Relaxed structures from a DFT study of one Pt atom on free-standing monolayer h-BN with a divacancy

They can include metastable forms and reference structures, such as a clean host or a free molecule. Learned potentials proposed many of the starting structures, and made any amorphous part.

A slab (B35N35Pt), relaxed in r2SCAN+rVV10:
71
Lattice="14.9964 0 0 -7.4982 12.9873 0 0 0 14" pbc="T T F"
B 4.389 4.697 6.416
N 4.374 6.132 6.366
N 1.868 6.152 6.408
B 5.624 6.836 6.415
B 3.119 6.856 6.379
N 3.104 8.292 6.406
N 3.14 3.995 6.457
N 5.638 3.967 6.467
B 1.886 4.718 6.473
B 6.89 4.679 6.495
N 6.881 6.12 6.465
B 0.612 6.868 6.48
N 0.603 8.309 6.495
N 5.607 8.269 6.453
B 1.856 9.022 6.478
B 4.354 8.994 6.47
N 4.387 1.818 6.614
N 6.887 1.803 6.61
B 5.642 2.528 6.556
B 8.146 2.516 6.627
B 3.159 2.568 6.59
N 0.641 4.018 6.595
N 8.14 3.958 6.579
B -0.624 4.71 6.631
B 9.391 4.674 6.627
N 9.38 6.12 6.608
N -0.636 6.151 6.559
B 8.129 6.835 6.554
B -1.887 6.868 6.614
N -1.899 8.314 6.628
N 8.117 8.277 6.611
B -0.647 9.031 6.584
B 6.853 8.966 6.586
N 4.338 10.422 6.591
N -0.652 10.473 6.627
N 1.852 10.461 6.556
B 0.606 11.186 6.613
B 3.107 11.172 6.628
B 4.361 0.38 6.724
B 6.871 0.362 6.651
B 9.384 0.35 6.698
N 9.395 1.793 6.704
N -1.857 3.967 6.738
N 10.642 3.952 6.704
B 11.886 4.683 6.699
N -3.126 6.134 6.655
B 10.619 6.854 6.651
N -4.393 8.305 6.692
B -3.15 9.035 6.698
B 9.349 9.019 6.722
N 6.828 10.386 6.747
B -1.902 11.196 6.698
N -1.892 12.638 6.693
N 0.622 12.626 6.655
N 3.133 12.611 6.736
N 1.917 1.88 6.751
B 10.657 2.504 6.756
B 0.66 2.602 6.797
N -3.165 10.485 6.754
B 5.574 11.113 6.794
B 11.906 0.329 6.891
N 11.91 1.781 6.872
B 13.165 2.511 6.892
N -5.673 10.474 6.87
B -4.418 11.208 6.854
N -4.41 12.662 6.871
B 1.898 0.478 7.006
B 8.032 11.103 7.004
N -0.544 1.905 7.074
N 5.576 12.504 7.072
Pt 14.987 0.004 7.634
